Relaxed surfaces of Gd3MoO7 (P212121)

Miller indices refer to the conventional cell with roughly a = 7.5 Å, b = 7.5 Å, c = 10.6 Å. A slab's termination, or an adsorbate's site, needn't be the most stable one. Unless it was free, the lattice is the bulk crystal's, which may come from another functional.

A (101) slab with H added as an adsorbate (Gd24HMo8O56, net moment 1 μB), relaxed in r2SCAN+U with the first 22 atoms held:
89
Lattice="7.4731 0 0 0 12.9532 0 0 0 27.6912" pbc="T T F"
O 3.905 0.091 6.767
O 1.835 3.361 6.766
O 7.274 6.531 6.782
O 1.97 9.644 6.956
O 5.562 3.171 7.064
O 5.546 9.557 7.131
Gd 2.025 1.198 7.275
Gd 1.676 7.505 7.36
Gd 7.41 4.374 7.517
Gd 3.793 10.97 7.57
Gd 0.087 10.574 7.926
Gd 3.654 4.119 7.992
Gd 5.448 1.186 8.068
Gd 5.723 7.593 8.058
O 1.691 12.162 8.277
O 1.879 5.559 8.508
O 5.798 11.943 8.556
O 3.431 2.018 8.716
O 5.491 5.438 8.747
O 0.247 1.864 8.802
O 0.272 8.313 8.873
O 3.403 7.937 9.04
O 3.465 10.567 10.168
O 5.598 2.607 10.264
O 5.594 9.046 10.293
O 0.282 10.521 10.344
O 3.422 4.009 10.492
Gd 1.859 12.274 10.549
O 4.078 0.345 10.641
Mo 7.456 2.197 10.695
O 0.366 4.015 10.718
Gd 1.908 5.883 10.698
Mo 3.722 8.665 10.707
Gd 5.586 11.489 10.749
Mo 3.72 2.145 10.858
Gd 5.608 5.027 10.9
Mo 7.45 8.633 10.896
O 7.164 6.814 10.994
O 7.19 0.292 11.099
O 1.867 1.752 11.286
O 4.002 6.663 11.331
O 1.857 8.364 11.373
O 4.035 8.992 12.604
O 3.943 2.337 12.776
O 7.143 2.361 12.769
O 7.22 9.071 12.757
O 1.901 11.976 12.774
O 1.818 5.505 12.904
O 5.495 11.81 13
O 5.685 5.251 13.133
Gd 1.764 3.258 13.397
Gd 7.346 0.165 13.506
Gd 1.921 9.78 13.471
Gd 3.831 6.57 13.6
Gd 0.064 6.38 14.128
Gd 3.63 12.897 14.081
Gd 5.593 3.277 14.249
Gd 5.574 9.853 14.223
O 1.662 1.337 14.674
O 2.018 7.813 14.672
O 3.405 4.262 14.811
O 5.577 7.57 14.824
O 5.636 1.031 14.893
O 0.244 4.163 14.892
O 3.494 10.69 14.872
O 0.318 10.834 14.857
O 5.544 4.802 16.177
O 5.667 11.223 16.16
O 3.357 12.877 16.338
O 0.308 6.331 16.417
Mo 3.58 4.339 16.695
Mo 0.081 10.846 16.729
Gd 1.782 1.481 16.832
Mo 7.345 4.318 16.844
Gd 1.984 7.933 16.835
Gd 5.415 0.692 17.036
Gd 5.608 7.185 17.002
Mo 3.801 10.858 16.953
O 6.98 2.52 17.104
O 4.119 8.939 17.06
O 3.914 2.48 17.232
O 7.155 9.092 17.199
O 1.934 10.305 17.197
O 1.689 3.854 17.288
O 3.476 6.215 17.264
O 0.201 12.587 17.367
O 4.362 11.693 18.381
O 6.579 5.267 18.499
H 7.255 5.477 19.152

A (101) slab with H added as an adsorbate (Gd24HMo8O56, net moment 1 μB), relaxed in r2SCAN+U with the first 23 atoms held:
89
Lattice="7.4731 0 0 0 12.9532 0 0 0 27.6912" pbc="T T F"
O 4.318 11.401 6.766
O 6.749 5.184 6.896
O 4.113 2.511 7.572
O 1.781 3.761 7.8
O 7.109 8.973 7.914
O 0.24 12.462 7.868
O 1.917 10.149 8.037
O 7.089 2.315 8.079
O 3.47 6.052 8.107
Gd 5.535 0.614 8.162
Mo 7.397 4.261 8.244
Mo 3.687 4.142 8.295
Gd 5.685 7.067 8.326
Mo 3.785 10.751 8.269
Gd 1.77 1.44 8.404
O 4.115 8.805 8.394
Mo 0.052 10.699 8.424
Gd 1.95 7.84 8.518
O 3.419 12.827 8.778
O 0.321 6.335 8.934
O 5.652 11.164 9.017
O 5.48 4.632 9.061
O 3.337 3.549 9.992
O 5.648 0.963 10.313
O 0.231 4.052 10.274
O 0.298 10.672 10.303
O 3.467 10.65 10.368
O 1.591 1.145 10.537
O 5.62 7.449 10.49
O 2.027 7.713 10.67
Gd 5.59 3.196 10.934
Gd 5.56 9.756 10.936
Gd 3.635 12.799 11.087
Gd 0.083 6.264 11.195
Gd 7.341 0.015 11.695
Gd 1.797 3.106 11.706
Gd 3.853 6.649 11.778
Gd 1.907 9.718 11.774
O 5.558 5.121 12.095
O 5.485 11.702 12.145
O 1.952 5.295 12.288
O 3.934 2.234 12.392
O 7.215 8.984 12.412
O 1.885 11.898 12.411
O 7.157 2.386 12.575
O 4.077 8.93 12.624
O 1.917 8.178 13.785
O 1.838 1.718 13.879
O 7.168 0.126 14.016
O 4.015 6.614 14.032
O 7.211 6.603 14.127
Mo 3.712 2.053 14.302
Gd 5.632 4.948 14.348
Mo 7.446 8.551 14.26
Gd 5.588 11.359 14.393
O 4.069 0.255 14.517
Mo 7.448 2.068 14.503
Gd 1.847 5.719 14.536
Mo 3.683 8.584 14.515
Gd 1.812 12.187 14.638
O 3.415 3.902 14.753
O 5.578 2.514 14.854
O 0.287 10.466 14.861
O 0.268 4.005 14.968
O 5.564 8.961 14.973
O 3.424 10.504 15.024
O 0.217 1.635 16.3
O 3.455 8.022 16.299
O 3.368 1.876 16.417
O 0.289 8.224 16.384
O 5.416 5.377 16.567
O 5.796 11.809 16.585
O 1.979 5.54 16.799
O 1.617 12.052 16.89
Gd 5.355 1.009 17.037
Gd 5.688 7.574 16.951
Gd 3.642 3.982 17.191
Gd 0.052 10.436 17.188
Gd 7.447 4.119 17.375
Gd 3.76 10.794 17.53
Gd 1.742 7.527 17.8
Gd 2.034 1.016 17.918
O 5.614 2.981 18.005
O 5.537 9.427 18.066
O 1.777 3.184 18.335
O 1.941 9.618 18.309
O 3.891 12.892 18.373
O 7.266 6.39 18.566
H 6.956 6.419 19.477

A (101) slab with H added as an adsorbate (Gd24HMo8O56, net moment 1 μB), relaxed in r2SCAN+U with the first 23 atoms held:
89
Lattice="7.4731 0 0 0 12.9532 0 0 0 27.6912" pbc="T T F"
O 4.318 11.401 6.766
O 6.749 5.184 6.896
O 4.113 2.511 7.572
O 1.781 3.761 7.8
O 7.109 8.973 7.914
O 0.24 12.462 7.868
O 1.917 10.149 8.037
O 7.089 2.315 8.079
O 3.47 6.052 8.107
Gd 5.535 0.614 8.162
Mo 7.397 4.261 8.244
Mo 3.687 4.142 8.295
Gd 5.685 7.067 8.326
Mo 3.785 10.751 8.269
Gd 1.77 1.44 8.404
O 4.115 8.805 8.394
Mo 0.052 10.699 8.424
Gd 1.95 7.84 8.518
O 3.419 12.827 8.778
O 0.321 6.335 8.934
O 5.652 11.164 9.017
O 5.48 4.632 9.061
O 3.337 3.549 9.992
O 5.644 0.979 10.316
O 0.237 4.05 10.272
O 0.295 10.639 10.303
O 3.463 10.66 10.365
O 1.6 1.151 10.54
O 5.646 7.457 10.496
O 1.998 7.708 10.672
Gd 5.593 3.206 10.952
Gd 5.542 9.763 10.953
Gd 3.638 12.803 11.083
Gd 0.096 6.233 11.152
Gd 7.346 0.03 11.706
Gd 1.802 3.108 11.717
Gd 3.858 6.678 11.788
Gd 1.921 9.716 11.781
O 5.604 5.145 12.129
O 5.486 11.717 12.149
O 1.93 5.304 12.313
O 3.944 2.28 12.41
O 1.889 11.903 12.409
O 4.028 8.899 12.544
O 7.185 9.075 12.533
O 7.17 2.367 12.569
O 1.842 8.136 13.811
O 1.853 1.728 13.888
O 7.198 0.121 14.032
O 4.011 6.616 14.053
Mo 3.726 2.055 14.316
O 7.147 6.705 14.33
Mo 0.006 8.548 14.317
Gd 5.604 4.937 14.387
Gd 5.62 11.362 14.399
O 4.095 0.262 14.494
Mo 7.464 2.073 14.517
Mo 3.724 8.592 14.537
Gd 1.871 5.721 14.564
Gd 1.857 12.188 14.639
O 3.429 3.917 14.78
O 0.357 10.416 14.85
O 5.592 2.52 14.857
O 0.268 4.021 14.943
O 5.665 8.981 15.031
O 3.48 10.527 15.029
O 0.239 1.652 16.305
O 3.396 1.868 16.421
O 0.354 8.26 16.422
O 3.539 8.061 16.454
O 5.432 5.37 16.597
O 5.842 11.808 16.575
O 1.995 5.532 16.807
O 1.628 12.066 16.874
Gd 5.728 7.579 17
Gd 5.381 0.997 17.058
Gd 3.657 3.977 17.218
Gd 0.09 10.435 17.235
Gd 7.468 4.131 17.403
Gd 3.81 10.734 17.524
Gd 1.827 7.553 17.821
Gd 2.068 0.995 17.929
O 5.638 2.972 18.021
O 5.62 9.455 18.122
O 1.796 3.169 18.348
O 1.961 9.656 18.366
O 3.922 12.869 18.365
O 7.322 6.355 18.589
H 7.028 6.364 19.505

A (101) slab with H added as an adsorbate (Gd24HMo8O56, net moment 1 μB), relaxed in r2SCAN+U with the first 23 atoms held:
89
Lattice="7.4731 0 0 0 12.9532 0 0 0 27.6912" pbc="T T F"
O 4.318 11.401 6.766
O 6.749 5.184 6.896
O 4.113 2.511 7.572
O 1.781 3.761 7.8
O 7.109 8.973 7.914
O 0.24 12.462 7.868
O 1.917 10.149 8.037
O 7.089 2.315 8.079
O 3.47 6.052 8.107
Gd 5.535 0.614 8.162
Mo 7.397 4.261 8.244
Mo 3.687 4.142 8.295
Gd 5.685 7.067 8.326
Mo 3.785 10.751 8.269
Gd 1.77 1.44 8.404
O 4.115 8.805 8.394
Mo 0.052 10.699 8.424
Gd 1.95 7.84 8.518
O 3.419 12.827 8.778
O 0.321 6.335 8.934
O 5.652 11.164 9.017
O 5.48 4.632 9.061
O 3.337 3.549 9.992
O 5.653 0.965 10.31
O 0.235 4.053 10.268
O 0.293 10.636 10.307
O 3.471 10.646 10.372
O 1.588 1.145 10.534
O 5.631 7.454 10.496
O 2.023 7.706 10.677
Gd 5.582 3.198 10.938
Gd 5.551 9.758 10.947
Gd 3.639 12.812 11.09
Gd 0.094 6.238 11.158
Gd 7.348 0.016 11.701
Gd 1.802 3.098 11.71
Gd 3.866 6.652 11.789
Gd 1.919 9.719 11.779
O 5.596 5.14 12.126
O 5.489 11.695 12.139
O 3.938 2.237 12.348
O 1.931 5.309 12.313
O 1.892 11.885 12.404
O 7.216 8.993 12.491
O 7.123 2.396 12.57
O 4.043 8.901 12.629
O 1.806 1.698 13.783
O 1.879 8.206 13.886
O 7.179 0.112 13.998
O 4.011 6.624 14.049
Mo 3.727 2.081 14.268
O 7.16 6.722 14.319
Mo 7.461 8.556 14.324
Gd 5.596 4.903 14.394
Gd 5.568 11.422 14.388
Mo 0.011 2.093 14.465
O 4.065 0.183 14.568
Gd 1.884 5.676 14.579
Mo 3.716 8.563 14.571
Gd 1.866 12.241 14.622
O 3.436 3.99 14.816
O 0.315 10.409 14.844
O 5.62 2.524 14.914
O 5.605 8.967 14.922
O 0.279 4.019 14.976
O 3.44 10.486 15.02
O 0.249 1.534 16.25
O 3.35 1.868 16.426
O 3.495 8.106 16.352
O 0.303 8.299 16.423
O 5.386 5.363 16.576
O 5.807 11.835 16.624
Gd 5.426 1.074 16.839
O 2.058 5.578 16.82
O 1.724 12.024 16.889
Gd 5.796 7.503 17.13
Gd 3.645 3.984 17.194
Gd 0.075 10.451 17.223
Gd 3.731 10.625 17.439
Gd 7.4 4.308 17.509
Gd 1.922 1.103 17.823
Gd 1.66 7.461 17.915
O 5.635 2.928 17.997
O 5.557 9.469 18.077
O 1.744 3.196 18.346
O 1.942 9.619 18.347
O 7.28 6.391 18.407
O 3.884 12.896 18.555
H 4.273 0.031 19.429

A (101) slab with H added as an adsorbate (Gd24HMo8O56, net moment 1 μB), relaxed in r2SCAN+U with the first 23 atoms held:
89
Lattice="7.4731 0 0 0 12.9532 0 0 0 27.6912" pbc="T T F"
O 4.318 11.401 6.766
O 6.749 5.184 6.896
O 4.113 2.511 7.572
O 1.781 3.761 7.8
O 7.109 8.973 7.914
O 0.24 12.462 7.868
O 1.917 10.149 8.037
O 7.089 2.315 8.079
O 3.47 6.052 8.107
Gd 5.535 0.614 8.162
Mo 7.397 4.261 8.244
Mo 3.687 4.142 8.295
Gd 5.685 7.067 8.326
Mo 3.785 10.751 8.269
Gd 1.77 1.44 8.404
O 4.115 8.805 8.394
Mo 0.052 10.699 8.424
Gd 1.95 7.84 8.518
O 3.419 12.827 8.778
O 0.321 6.335 8.934
O 5.652 11.164 9.017
O 5.48 4.632 9.061
O 3.337 3.549 9.992
O 5.633 0.968 10.31
O 0.241 4.06 10.263
O 0.292 10.619 10.302
O 3.469 10.651 10.376
O 1.61 1.143 10.535
O 5.636 7.467 10.503
O 2.011 7.714 10.681
Gd 5.598 3.197 10.95
Gd 5.55 9.774 10.956
Gd 0.09 6.228 11.15
Gd 3.631 12.809 11.083
Gd 7.338 0.069 11.723
Gd 1.8 3.098 11.72
Gd 3.859 6.656 11.787
Gd 1.912 9.73 11.779
O 5.592 5.149 12.128
O 5.48 11.716 12.157
O 1.922 5.316 12.312
O 3.963 2.279 12.411
O 1.88 11.893 12.415
O 7.167 2.362 12.49
O 7.199 9.063 12.528
O 4.032 8.898 12.63
O 1.867 1.67 13.813
O 1.858 8.21 13.886
O 7.171 0.122 14.041
O 3.979 6.617 14.054
Mo 3.697 2.051 14.309
O 7.137 6.722 14.305
Mo 7.441 8.552 14.328
Gd 5.57 4.902 14.394
Gd 5.591 11.397 14.401
O 4.08 0.255 14.53
Mo 7.444 2.104 14.485
Gd 1.84 5.684 14.571
Mo 3.697 8.569 14.572
Gd 1.823 12.231 14.634
O 3.364 3.905 14.754
O 5.592 8.965 14.922
O 0.293 10.428 14.869
O 5.522 2.551 14.976
O 0.229 4.044 14.976
O 3.441 10.508 15
O 3.476 8.118 16.346
O 0.178 1.589 16.422
O 3.326 1.847 16.44
O 0.281 8.291 16.413
O 5.337 5.357 16.559
O 5.764 11.837 16.621
O 2.063 5.577 16.792
Gd 5.436 1.096 16.924
O 1.718 12.017 16.891
Gd 5.778 7.488 17.135
Gd 3.618 3.967 17.227
Gd 0.057 10.447 17.235
Gd 7.368 4.25 17.496
Gd 3.714 10.635 17.452
Gd 1.863 1.113 17.837
Gd 1.638 7.44 17.907
O 5.559 2.974 18.074
O 5.544 9.461 18.075
O 1.918 9.602 18.341
O 1.744 3.224 18.376
O 7.262 6.365 18.381
O 3.865 12.872 18.581
H 4.207 12.935 19.477

A (101) slab with H added as an adsorbate (Gd24HMo8O56, net moment 1 μB), relaxed in r2SCAN+U with the first 23 atoms held:
89
Lattice="7.4731 0 0 0 12.9532 0 0 0 27.6912" pbc="T T F"
O 4.318 11.401 6.766
O 6.749 5.184 6.896
O 4.113 2.511 7.572
O 1.781 3.761 7.8
O 7.109 8.973 7.914
O 0.24 12.462 7.868
O 1.917 10.149 8.037
O 7.089 2.315 8.079
O 3.47 6.052 8.107
Gd 5.535 0.614 8.162
Mo 7.397 4.261 8.244
Mo 3.687 4.142 8.295
Gd 5.685 7.067 8.326
Mo 3.785 10.751 8.269
Gd 1.77 1.44 8.404
O 4.115 8.805 8.394
Mo 0.052 10.699 8.424
Gd 1.95 7.84 8.518
O 3.419 12.827 8.778
O 0.321 6.335 8.934
O 5.652 11.164 9.017
O 5.48 4.632 9.061
O 3.337 3.549 9.992
O 5.629 0.967 10.31
O 0.244 4.06 10.265
O 0.295 10.618 10.299
O 3.471 10.649 10.372
O 1.604 1.149 10.542
O 5.639 7.468 10.5
O 2.015 7.708 10.679
Gd 5.611 3.185 10.945
Gd 5.555 9.775 10.953
Gd 3.629 12.807 11.074
Gd 0.092 6.238 11.15
Gd 7.325 0.078 11.738
Gd 1.774 3.101 11.728
Gd 3.859 6.652 11.774
Gd 1.92 9.726 11.768
O 5.596 5.142 12.092
O 5.47 11.72 12.159
O 1.913 5.309 12.336
O 3.945 2.259 12.431
O 1.892 11.898 12.404
O 7.164 2.36 12.515
O 7.213 9.06 12.497
O 4.046 8.892 12.627
O 1.848 1.698 13.911
O 1.876 8.21 13.861
O 4.009 6.594 14.02
O 7.201 0.08 14.051
O 7.158 6.719 14.224
Mo 3.716 2.046 14.329
Gd 5.627 4.901 14.322
Mo 7.458 8.543 14.299
Gd 5.606 11.395 14.405
O 4.063 0.251 14.579
Mo 7.468 2.082 14.57
Gd 1.867 5.686 14.585
Mo 3.715 8.559 14.569
Gd 1.828 12.189 14.612
O 3.424 3.918 14.757
O 0.319 10.396 14.85
O 5.576 2.519 14.924
O 5.608 8.947 14.92
O 0.237 4.12 15.047
O 3.461 10.488 15.031
O 3.473 7.99 16.296
O 0.304 8.249 16.382
O 0.243 1.758 16.528
O 3.359 1.924 16.464
O 5.403 5.339 16.521
O 5.842 11.831 16.591
O 2.073 5.488 16.861
O 1.653 12.034 16.867
Gd 5.419 1.04 17.067
Gd 5.789 7.505 17.12
Gd 3.735 4.014 17.171
Gd 0.081 10.417 17.219
Gd 7.334 4.256 17.399
Gd 3.778 10.772 17.524
Gd 2.031 0.962 17.87
Gd 1.661 7.442 17.887
O 5.571 3.033 18.09
O 5.576 9.456 18.057
O 1.95 9.598 18.309
O 7.273 6.366 18.364
O 3.897 12.878 18.357
O 1.823 3.215 18.696
H 1.852 3.451 19.628

A (101) slab with H added as an adsorbate (Gd24HMo8O56, net moment 1 μB), relaxed in r2SCAN+U with the first 23 atoms held:
89
Lattice="7.4731 0 0 0 12.9532 0 0 0 27.6912" pbc="T T F"
O 4.318 11.401 6.766
O 6.749 5.184 6.896
O 4.113 2.511 7.572
O 1.781 3.761 7.8
O 7.109 8.973 7.914
O 0.24 12.462 7.868
O 1.917 10.149 8.037
O 7.089 2.315 8.079
O 3.47 6.052 8.107
Gd 5.535 0.614 8.162
Mo 7.397 4.261 8.244
Mo 3.687 4.142 8.295
Gd 5.685 7.067 8.326
Mo 3.785 10.751 8.269
Gd 1.77 1.44 8.404
O 4.115 8.805 8.394
Mo 0.052 10.699 8.424
Gd 1.95 7.84 8.518
O 3.419 12.827 8.778
O 0.321 6.335 8.934
O 5.652 11.164 9.017
O 5.48 4.632 9.061
O 3.337 3.549 9.992
O 5.633 0.968 10.315
O 0.245 4.055 10.265
O 0.293 10.616 10.298
O 3.47 10.655 10.376
O 1.609 1.149 10.543
O 5.638 7.477 10.495
O 2.012 7.714 10.676
Gd 5.608 3.191 10.943
Gd 5.555 9.781 10.959
Gd 0.09 6.236 11.15
Gd 3.628 12.805 11.078
Gd 1.793 3.099 11.743
Gd 7.333 0.098 11.752
Gd 3.856 6.662 11.763
Gd 1.909 9.726 11.772
O 5.597 5.154 12.084
O 5.481 11.731 12.172
O 1.914 5.317 12.319
O 1.877 11.896 12.41
O 3.978 2.297 12.451
O 7.164 2.374 12.524
O 7.203 9.047 12.498
O 4.036 8.898 12.623
O 1.875 1.656 13.845
O 1.863 8.212 13.857
O 3.997 6.599 14.006
O 7.18 0.131 14.084
O 7.146 6.713 14.25
Mo 3.708 2.047 14.341
Gd 5.585 4.886 14.312
Mo 7.445 8.541 14.303
Gd 5.594 11.396 14.424
O 4.071 0.254 14.618
Mo 7.453 2.089 14.561
Gd 1.865 5.697 14.567
Mo 3.702 8.565 14.565
Gd 1.832 12.208 14.621
O 3.385 3.931 14.738
O 0.302 10.406 14.838
O 5.594 8.95 14.923
O 5.522 2.556 15.03
O 0.231 4.063 14.952
O 3.451 10.488 15.023
O 3.452 7.972 16.282
O 0.288 8.258 16.382
O 0.208 1.708 16.514
O 3.294 1.928 16.464
O 5.39 5.339 16.507
O 5.834 11.831 16.603
O 2.026 5.473 16.834
O 1.644 12.02 16.87
Gd 5.386 1.052 17.046
Gd 5.769 7.507 17.109
Gd 3.709 4.005 17.155
Gd 0.07 10.416 17.225
Gd 7.29 4.258 17.392
Gd 3.764 10.779 17.544
Gd 1.995 0.955 17.882
Gd 1.643 7.432 17.879
O 5.541 3.045 18.103
O 5.558 9.451 18.059
O 7.251 6.35 18.349
O 1.939 9.582 18.311
O 3.868 12.877 18.357
O 1.798 3.219 18.683
H 1.822 3.46 19.615

A (101) slab with H added as an adsorbate (Gd24HMo8O56, net moment 1 μB), relaxed in r2SCAN+U with the first 23 atoms held:
89
Lattice="7.4731 0 0 0 12.9532 0 0 0 27.6912" pbc="T T F"
O 4.318 11.401 6.766
O 6.749 5.184 6.896
O 4.113 2.511 7.572
O 1.781 3.761 7.8
O 7.109 8.973 7.914
O 0.24 12.462 7.868
O 1.917 10.149 8.037
O 7.089 2.315 8.079
O 3.47 6.052 8.107
Gd 5.535 0.614 8.162
Mo 7.397 4.261 8.244
Mo 3.687 4.142 8.295
Gd 5.685 7.067 8.326
Mo 3.785 10.751 8.269
Gd 1.77 1.44 8.404
O 4.115 8.805 8.394
Mo 0.052 10.699 8.424
Gd 1.95 7.84 8.518
O 3.419 12.827 8.778
O 0.321 6.335 8.934
O 5.652 11.164 9.017
O 5.48 4.632 9.061
O 3.337 3.549 9.992
O 5.654 0.962 10.312
O 0.24 4.048 10.268
O 0.294 10.629 10.303
O 3.474 10.651 10.374
O 1.587 1.146 10.54
O 5.636 7.465 10.492
O 2.023 7.706 10.674
Gd 5.592 3.185 10.936
Gd 5.558 9.77 10.951
Gd 3.637 12.815 11.084
Gd 0.096 6.237 11.154
Gd 7.342 0.058 11.739
Gd 1.793 3.091 11.734
Gd 3.864 6.652 11.76
Gd 1.917 9.72 11.768
O 5.6 5.142 12.082
O 5.492 11.716 12.157
O 1.924 5.305 12.324
O 3.944 2.221 12.376
O 1.888 11.889 12.407
O 7.219 8.994 12.471
O 7.128 2.4 12.593
O 4.05 8.906 12.626
O 1.805 1.681 13.818
O 1.883 8.205 13.854
O 4.029 6.604 13.996
O 7.182 0.123 14.06
Mo 3.732 2.069 14.3
Gd 5.617 4.879 14.31
O 7.169 6.708 14.269
Mo 7.464 8.541 14.296
Gd 5.57 11.415 14.41
Mo 0.019 2.072 14.549
Gd 1.912 5.684 14.574
Mo 3.721 8.556 14.558
Gd 1.872 12.212 14.618
O 4.062 0.179 14.679
O 3.461 4 14.795
O 0.324 10.388 14.822
O 5.611 8.947 14.925
O 5.622 2.518 14.953
O 0.284 4.042 14.965
O 3.45 10.461 15.052
O 0.281 1.639 16.336
O 3.478 7.955 16.285
O 0.317 8.259 16.388
O 3.312 1.943 16.46
O 5.435 5.346 16.517
O 5.87 11.81 16.605
O 2.04 5.469 16.863
O 1.649 12.023 16.877
Gd 5.364 1.009 16.956
Gd 3.745 4.013 17.142
Gd 5.79 7.516 17.091
Gd 0.089 10.413 17.212
Gd 7.334 4.319 17.396
Gd 3.786 10.747 17.524
Gd 2.061 0.931 17.885
Gd 1.673 7.445 17.879
O 5.632 2.99 18.01
O 5.572 9.445 18.063
O 1.97 9.589 18.315
O 3.9 12.871 18.336
O 7.275 6.362 18.365
O 1.79 3.184 18.657
H 1.768 3.446 19.583

A (101) slab with H added as an adsorbate (Gd24HMo8O56, net moment 1 μB), relaxed in r2SCAN+U with the first 23 atoms held:
89
Lattice="7.4731 0 0 0 12.9532 0 0 0 27.6912" pbc="T T F"
O 4.318 11.401 6.766
O 6.749 5.184 6.896
O 4.113 2.511 7.572
O 1.781 3.761 7.8
O 7.109 8.973 7.914
O 0.24 12.462 7.868
O 1.917 10.149 8.037
O 7.089 2.315 8.079
O 3.47 6.052 8.107
Gd 5.535 0.614 8.162
Mo 7.397 4.261 8.244
Mo 3.687 4.142 8.295
Gd 5.685 7.067 8.326
Mo 3.785 10.751 8.269
Gd 1.77 1.44 8.404
O 4.115 8.805 8.394
Mo 0.052 10.699 8.424
Gd 1.95 7.84 8.518
O 3.419 12.827 8.778
O 0.321 6.335 8.934
O 5.652 11.164 9.017
O 5.48 4.632 9.061
O 3.337 3.549 9.992
O 5.65 0.98 10.309
O 0.236 4.044 10.271
O 0.294 10.626 10.304
O 3.462 10.66 10.366
O 1.596 1.158 10.538
O 5.665 7.474 10.501
O 1.983 7.727 10.68
Gd 5.592 3.202 10.949
Gd 5.53 9.776 10.947
Gd 3.637 12.817 11.081
Gd 0.094 6.219 11.153
Gd 7.344 0.042 11.717
Gd 1.804 3.107 11.715
Gd 3.869 6.697 11.786
Gd 1.947 9.73 11.798
O 5.593 5.14 12.109
O 5.475 11.733 12.139
O 1.947 5.306 12.279
O 3.947 2.23 12.394
O 1.901 11.919 12.407
O 7.166 2.383 12.58
O 4.033 8.906 12.556
O 7.165 9.153 12.594
O 1.858 1.729 13.888
O 1.843 8.13 13.851
O 7.185 0.138 14.021
O 4.018 6.612 14.038
O 7.167 6.672 14.249
Mo 3.727 2.071 14.306
Mo 7.464 8.568 14.313
Gd 5.629 4.957 14.376
Gd 5.629 11.338 14.374
Mo 0.002 2.099 14.531
Gd 1.857 5.758 14.504
O 4.129 0.287 14.581
Mo 3.731 8.57 14.595
Gd 1.845 12.193 14.647
O 3.422 3.922 14.729
O 5.591 2.552 14.897
O 0.293 4.034 14.94
O 0.341 10.487 14.854
O 3.484 10.521 15.031
O 5.679 8.959 15.061
O 0.212 1.615 16.298
O 3.377 1.923 16.417
O 0.372 8.299 16.351
O 3.56 8.025 16.477
O 5.426 5.283 16.607
O 5.824 11.815 16.554
O 2.018 5.53 16.753
Gd 5.36 0.934 16.91
O 1.637 12.098 16.883
Gd 3.585 4.031 17.148
Gd 5.802 7.543 17.112
Gd 0.102 10.451 17.21
Gd 0.079 4.412 17.463
Gd 3.81 10.716 17.522
Gd 2.068 1.034 17.917
Gd 1.763 7.542 17.854
O 5.638 9.492 18.105
O 5.631 2.928 18.27
O 1.956 9.671 18.34
O 3.949 12.924 18.324
O 1.812 3.224 18.359
O 7.369 6.4 18.364
H 5.546 2.745 19.211

A (101) slab with H added as an adsorbate (Gd24HMo8O56, net moment 1 μB), relaxed in r2SCAN+U with the first 23 atoms held:
89
Lattice="7.4731 0 0 0 12.9532 0 0 0 27.6912" pbc="T T F"
O 4.318 11.401 6.766
O 6.749 5.184 6.896
O 4.113 2.511 7.572
O 1.781 3.761 7.8
O 7.109 8.973 7.914
O 0.24 12.462 7.868
O 1.917 10.149 8.037
O 7.089 2.315 8.079
O 3.47 6.052 8.107
Gd 5.535 0.614 8.162
Mo 7.397 4.261 8.244
Mo 3.687 4.142 8.295
Gd 5.685 7.067 8.326
Mo 3.785 10.751 8.269
Gd 1.77 1.44 8.404
O 4.115 8.805 8.394
Mo 0.052 10.699 8.424
Gd 1.95 7.84 8.518
O 3.419 12.827 8.778
O 0.321 6.335 8.934
O 5.652 11.164 9.017
O 5.48 4.632 9.061
O 3.337 3.549 9.992
O 5.653 0.968 10.314
O 0.23 4.049 10.276
O 0.301 10.676 10.303
O 3.467 10.647 10.367
O 1.585 1.151 10.538
O 5.626 7.452 10.49
O 2.027 7.717 10.671
Gd 5.591 3.201 10.933
Gd 5.558 9.753 10.945
Gd 3.634 12.796 11.076
Gd 0.083 6.271 11.191
Gd 7.34 0.012 11.696
Gd 1.795 3.109 11.699
Gd 3.863 6.677 11.783
Gd 1.921 9.714 11.792
O 5.555 5.123 12.092
O 5.478 11.711 12.138
O 1.957 5.297 12.273
O 3.938 2.218 12.392
O 7.223 8.994 12.419
O 1.898 11.908 12.412
O 7.148 2.413 12.602
O 4.08 8.925 12.634
O 1.93 8.16 13.801
O 1.839 1.713 13.887
O 7.161 0.134 14.011
O 4.028 6.6 14.041
O 7.212 6.598 14.104
Mo 3.711 2.059 14.296
Gd 5.647 4.948 14.344
Mo 7.451 8.547 14.274
Gd 5.585 11.323 14.362
Mo 7.458 2.087 14.519
Gd 1.85 5.743 14.487
O 4.098 0.27 14.589
Mo 3.698 8.556 14.581
Gd 1.803 12.182 14.638
O 3.407 3.904 14.721
O 0.286 10.481 14.838
O 5.573 2.534 14.907
O 0.29 4.015 14.988
O 5.572 8.952 14.973
O 3.426 10.498 15.045
O 0.18 1.601 16.307
O 3.476 7.992 16.327
O 3.349 1.912 16.41
O 0.296 8.26 16.356
O 5.399 5.276 16.583
O 5.785 11.803 16.555
O 2.005 5.535 16.762
Gd 5.338 0.929 16.892
O 1.607 12.07 16.889
Gd 3.57 4.019 17.124
Gd 5.772 7.508 17.083
Gd 0.055 10.428 17.178
Gd 0.056 4.37 17.432
Gd 3.752 10.759 17.52
Gd 2.026 1.035 17.896
Gd 1.677 7.501 17.857
O 5.55 9.452 18.05
O 5.605 2.923 18.251
O 1.786 3.22 18.348
O 1.927 9.628 18.298
O 3.911 12.925 18.323
O 7.311 6.383 18.354
H 5.526 2.745 19.193
